Relaxed structures: Cmcm KCuO2(010) on P63/mmc MoSe2(0001)

4 cells of KCuO2(010) on 10 of MoSe2(0001), with [100] along [5-4-10]; the film is strained by +4.0% and −2.0% in the plane and −0.5% along its normal. The learned potential PET-MAD placed the film on the substrate, for up to three pairs of terminations. DFT then relaxed up to 6 Å on each side of the interface, with the rest of the substrate held and the rest of the film rigid, and the same atoms of each slab alone.

The interface (32 Cu, 32 K, 40 Mo, 64 O and 80 Se atoms), relaxed in r2SCAN+rVV10:
248
Lattice="-1.655 8.5995 0 -9.9299 -5.733 0 0 0 61.44" pbc="T T F"
Se -9.925 -1.911 6.891
Se -6.615 -1.911 6.891
Se -8.27 0.955 6.891
Se -4.96 0.955 6.891
Se -1.65 0.955 6.891
Se -9.925 3.822 6.891
Se -6.615 3.822 6.891
Se -3.305 3.822 6.891
Se -4.96 6.688 6.891
Se -1.65 6.688 6.891
Mo -9.927 -3.823 8.546
Mo -8.272 -0.956 8.546
Mo -4.962 -0.956 8.546
Mo -9.927 1.91 8.546
Mo -6.617 1.91 8.546
Mo -3.307 1.91 8.546
Mo -8.272 4.777 8.546
Mo -4.962 4.777 8.546
Mo -1.652 4.777 8.546
Mo -3.307 7.643 8.546
Se -9.928 -1.913 10.194
Se -6.617 -1.912 10.194
Se -8.273 0.954 10.194
Se -4.963 0.954 10.194
Se -1.653 0.954 10.194
Se -9.928 3.82 10.194
Se -6.617 3.821 10.194
Se -3.308 3.82 10.194
Se -4.963 6.687 10.194
Se -1.653 6.687 10.194
Se -9.93 -3.822 13.479
Se -6.62 -3.822 13.479
Se -8.275 -0.956 13.479
Se -4.965 -0.956 13.479
Se -1.655 -0.956 13.479
Se -9.93 1.911 13.479
Se -6.62 1.911 13.479
Se -3.31 1.911 13.479
Se -4.965 4.777 13.479
Se -1.655 4.778 13.479
Mo -8.275 -4.777 15.139
Mo -9.93 -1.911 15.139
Mo -6.62 -1.911 15.139
Mo -3.31 -1.911 15.139
Mo -8.275 0.955 15.139
Mo -4.965 0.955 15.139
Mo -1.655 0.956 15.139
Mo -6.62 3.822 15.139
Mo -3.31 3.822 15.139
Mo -1.655 6.689 15.139
Se -9.93 -3.822 16.798
Se -6.62 -3.822 16.798
Se -8.275 -0.956 16.798
Se -4.965 -0.956 16.798
Se -1.655 -0.956 16.798
Se -9.93 1.911 16.798
Se -6.62 1.911 16.798
Se -3.31 1.911 16.798
Se -4.965 4.777 16.798
Se -1.655 4.778 16.798
Se -8.275 -4.777 20.042
Se -9.93 -1.911 20.042
Se -6.62 -1.911 20.042
Se -3.31 -1.911 20.042
Se -8.275 0.955 20.042
Se -4.965 0.955 20.042
Se -1.655 0.956 20.042
Se -6.62 3.822 20.042
Se -3.31 3.822 20.042
Se -1.655 6.689 20.042
Mo -9.93 -3.822 21.701
Mo -6.62 -3.822 21.701
Mo -8.275 -0.956 21.701
Mo -4.965 -0.956 21.701
Mo -1.655 -0.956 21.701
Mo -9.93 1.911 21.701
Mo -6.62 1.911 21.701
Mo -3.31 1.911 21.701
Mo -4.965 4.777 21.701
Mo -1.655 4.778 21.701
Se -8.275 -4.777 23.361
Se -9.93 -1.911 23.361
Se -6.62 -1.911 23.361
Se -3.31 -1.911 23.361
Se -8.275 0.955 23.361
Se -4.965 0.955 23.361
Se -1.655 0.956 23.361
Se -6.62 3.822 23.361
Se -3.31 3.822 23.361
Se -1.655 6.689 23.361
Se -9.933 -3.826 26.616
Se -8.281 -0.963 26.626
Se -4.975 -0.967 26.615
Se -9.936 1.903 26.621
Se -6.631 1.899 26.617
Se -3.317 1.901 26.614
Se -8.28 4.769 26.621
Se -4.975 4.77 26.614
Se -1.656 4.77 26.613
Se -3.316 7.632 26.614
Mo -8.284 -4.782 28.278
Mo -9.941 -1.918 28.28
Mo -6.623 -1.919 28.281
Mo -3.321 -1.917 28.273
Mo -8.282 0.948 28.282
Mo -4.979 0.941 28.272
Mo -1.655 0.944 28.269
Mo -6.625 3.807 28.276
Mo -3.313 3.82 28.267
Mo -1.664 6.675 28.275
Se -9.94 -3.829 29.937
Se -8.283 -0.967 29.938
Se -4.971 -0.963 29.942
Se -9.947 1.907 29.928
Se -6.623 1.901 29.94
Se -3.315 1.904 29.9
Se -8.274 4.764 29.929
Se -4.971 4.764 29.924
Se -1.665 4.769 29.941
Se -3.316 7.638 29.928
K -7.959 -3.19 33.043
K -8.709 1.105 33.034
K -4.2 6.133 33.017
K -3.381 1.825 33.165
O -9.649 -1.227 33.971
O -7.022 -0.862 33.973
O -4.262 -0.557 33.981
O -1.645 -0.155 33.98
O -10.473 3.051 33.97
O -7.854 3.457 33.969
O -5.099 3.809 33.976
O -2.481 4.202 33.976
Cu -5.646 -0.693 35.15
Cu -0.266 0.029 35.148
Cu -6.479 3.638 35.145
Cu -1.099 4.358 35.146
Cu -8.337 -1.035 35.22
Cu -2.954 -0.35 35.23
Cu -9.164 3.261 35.217
Cu -3.792 4.015 35.226
O -9.716 -1.19 36.396
O -6.963 -0.86 36.398
O -4.338 -0.489 36.403
O -1.577 -0.152 36.402
O -10.541 3.107 36.395
O -7.79 3.439 36.394
O -5.17 3.838 36.399
O -2.41 4.172 36.399
K -5.238 -2.822 37.473
K -6.061 1.483 37.464
K -0.681 2.198 37.464
K -1.507 6.5 37.472
K -8.339 -1.018 38.648
K -2.961 -0.301 38.648
K -9.167 3.282 38.648
K -3.788 3.999 38.648
O -9.243 -3.356 39.723
O -6.606 -2.98 39.723
O -10.071 0.944 39.723
O -7.434 1.32 39.723
O -4.692 1.66 39.723
O -2.055 2.037 39.723
O -5.519 5.96 39.723
O -2.883 6.336 39.723
Cu -5.235 -2.809 40.915
Cu -6.063 1.491 40.915
Cu -0.684 2.207 40.915
Cu -1.512 6.507 40.915
Cu -7.925 -3.167 40.972
Cu -8.753 1.133 40.972
Cu -3.374 1.85 40.972
Cu -4.201 6.15 40.972
O -9.295 -3.343 42.164
O -6.553 -3.001 42.163
O -10.122 0.956 42.164
O -7.381 1.299 42.163
O -4.744 1.673 42.164
O -2.002 2.015 42.163
O -5.571 5.973 42.164
O -2.83 6.315 42.163
K -5.65 -0.661 43.24
K -0.272 0.055 43.24
K -6.478 3.638 43.24
K -1.099 4.355 43.24
K -7.926 -3.168 44.416
K -8.753 1.132 44.416
K -3.374 1.849 44.416
K -4.202 6.148 44.416
O -9.657 -1.206 45.49
O -7.02 -0.83 45.491
O -4.278 -0.489 45.49
O -1.641 -0.113 45.491
O -10.484 3.094 45.49
O -7.847 3.47 45.491
O -5.106 3.81 45.49
O -2.469 4.186 45.491
Cu -8.339 -1.017 46.74
Cu -5.649 -0.659 46.682
Cu -2.96 -0.3 46.74
Cu -0.27 0.057 46.682
Cu -9.166 3.283 46.74
Cu -6.477 3.641 46.682
Cu -3.788 4 46.74
Cu -1.098 4.357 46.682
O -9.709 -1.193 47.931
O -6.967 -0.851 47.931
O -4.33 -0.477 47.931
O -1.588 -0.135 47.931
O -10.536 3.106 47.931
O -7.794 3.449 47.931
O -5.157 3.823 47.931
O -2.416 4.165 47.931
K -5.237 -2.811 49.008
K -6.064 1.488 49.008
K -0.685 2.205 49.008
K -1.513 6.505 49.008
K -8.333 -1.023 50.182
K -2.955 -0.307 50.182
K -9.161 3.276 50.182
K -3.782 3.993 50.182
O -9.236 -3.373 51.247
O -6.615 -2.975 51.248
O -10.064 0.927 51.247
O -7.442 1.324 51.248
O -4.685 1.644 51.247
O -2.064 2.041 51.248
O -5.513 5.943 51.247
O -2.891 6.341 51.248
Cu -5.236 -2.814 52.423
Cu -6.063 1.486 52.423
Cu -0.685 2.202 52.423
Cu -1.512 6.502 52.423
Cu -7.926 -3.171 52.498
Cu -8.754 1.129 52.498
Cu -3.375 1.845 52.498
Cu -4.202 6.145 52.498
O -9.303 -3.328 53.673
O -6.548 -3.027 53.672
O -10.13 0.972 53.673
O -7.376 1.273 53.672
O -4.751 1.689 53.673
O -1.997 1.99 53.672
O -5.579 5.989 53.673
O -2.825 6.289 53.672
K -5.653 -0.666 54.559
K -0.275 0.05 54.559
K -6.481 3.633 54.559
K -1.102 4.35 54.559

The strained slab of Cmcm KCuO2(010) alone (32 Cu, 32 K and 64 O atoms), relaxed in r2SCAN+rVV10:
128
Lattice="-1.655 8.5995 0 -9.9299 -5.733 0 0 0 34.56" pbc="T T F"
K -7.929 -3.177 6.533
K -8.755 1.122 6.534
K -3.374 1.839 6.534
K -4.208 6.139 6.534
O -9.648 -1.228 7.426
O -7.03 -0.833 7.426
O -4.269 -0.511 7.426
O -1.652 -0.115 7.426
O -10.476 3.072 7.426
O -7.858 3.469 7.426
O -5.097 3.788 7.425
O -2.479 4.185 7.427
Cu -5.651 -0.665 8.601
Cu -0.272 0.052 8.601
Cu -6.478 3.635 8.601
Cu -1.099 4.352 8.601
Cu -8.34 -1.025 8.678
Cu -2.961 -0.308 8.678
Cu -9.168 3.276 8.678
Cu -3.789 3.992 8.678
O -9.719 -1.188 9.852
O -6.962 -0.849 9.852
O -4.34 -0.471 9.852
O -1.584 -0.132 9.852
O -10.547 3.112 9.852
O -7.79 3.452 9.851
O -5.168 3.828 9.852
O -2.412 4.169 9.851
K -5.235 -2.81 10.928
K -6.064 1.489 10.928
K -0.686 2.207 10.927
K -1.513 6.507 10.928
K -8.341 -1.012 12.101
K -2.962 -0.295 12.101
K -9.168 3.288 12.101
K -3.79 4.004 12.101
O -9.245 -3.35 13.176
O -6.608 -2.974 13.177
O -10.072 0.95 13.176
O -7.435 1.326 13.177
O -4.693 1.666 13.176
O -2.057 2.042 13.177
O -5.521 5.966 13.176
O -2.884 6.342 13.177
Cu -7.927 -3.161 14.426
Cu -5.237 -2.803 14.368
Cu -8.754 1.139 14.426
Cu -6.064 1.497 14.368
Cu -3.375 1.856 14.426
Cu -0.686 2.213 14.368
Cu -4.203 6.156 14.426
Cu -1.513 6.513 14.368
O -9.296 -3.337 15.617
O -6.555 -2.995 15.616
O -10.124 0.962 15.617
O -7.382 1.305 15.616
O -4.745 1.679 15.617
O -2.003 2.021 15.616
O -5.573 5.979 15.617
O -2.831 6.321 15.616
K -5.652 -0.655 16.694
K -0.273 0.061 16.694
K -6.479 3.644 16.694
K -1.101 4.361 16.694
K -7.927 -3.162 17.869
K -8.755 1.138 17.869
K -3.376 1.854 17.869
K -4.204 6.154 17.869
O -9.658 -1.2 18.944
O -7.021 -0.824 18.944
O -4.28 -0.483 18.944
O -1.643 -0.107 18.944
O -10.486 3.1 18.944
O -7.849 3.476 18.944
O -5.107 3.816 18.944
O -2.47 4.192 18.944
Cu -5.651 -0.653 20.136
Cu -0.272 0.063 20.136
Cu -6.478 3.647 20.136
Cu -1.099 4.363 20.136
Cu -8.34 -1.011 20.193
Cu -2.962 -0.294 20.193
Cu -9.168 3.289 20.193
Cu -3.789 4.006 20.193
O -9.71 -1.188 21.385
O -6.968 -0.845 21.384
O -4.331 -0.471 21.385
O -1.59 -0.129 21.384
O -10.538 3.112 21.385
O -7.796 3.454 21.384
O -5.159 3.829 21.385
O -2.417 4.171 21.384
K -5.238 -2.805 22.461
K -6.066 1.494 22.461
K -0.687 2.211 22.461
K -1.514 6.511 22.461
K -8.335 -1.018 23.636
K -2.956 -0.301 23.636
K -9.162 3.282 23.636
K -3.784 3.999 23.636
O -9.238 -3.367 24.701
O -6.617 -2.97 24.701
O -10.065 0.933 24.701
O -7.444 1.33 24.701
O -4.687 1.649 24.701
O -2.065 2.047 24.701
O -5.514 5.949 24.701
O -2.893 6.347 24.701
Cu -5.237 -2.808 25.876
Cu -6.065 1.492 25.876
Cu -0.686 2.208 25.876
Cu -1.514 6.508 25.876
Cu -7.928 -3.165 25.951
Cu -8.755 1.135 25.951
Cu -3.377 1.851 25.951
Cu -4.204 6.151 25.951
O -9.304 -3.322 27.127
O -6.55 -3.021 27.126
O -10.132 0.978 27.127
O -7.377 1.279 27.126
O -4.753 1.695 27.127
O -1.999 1.996 27.126
O -5.58 5.995 27.127
O -2.826 6.295 27.126
K -5.655 -0.661 28.012
K -0.276 0.056 28.012
K -6.482 3.639 28.012
K -1.104 4.356 28.012
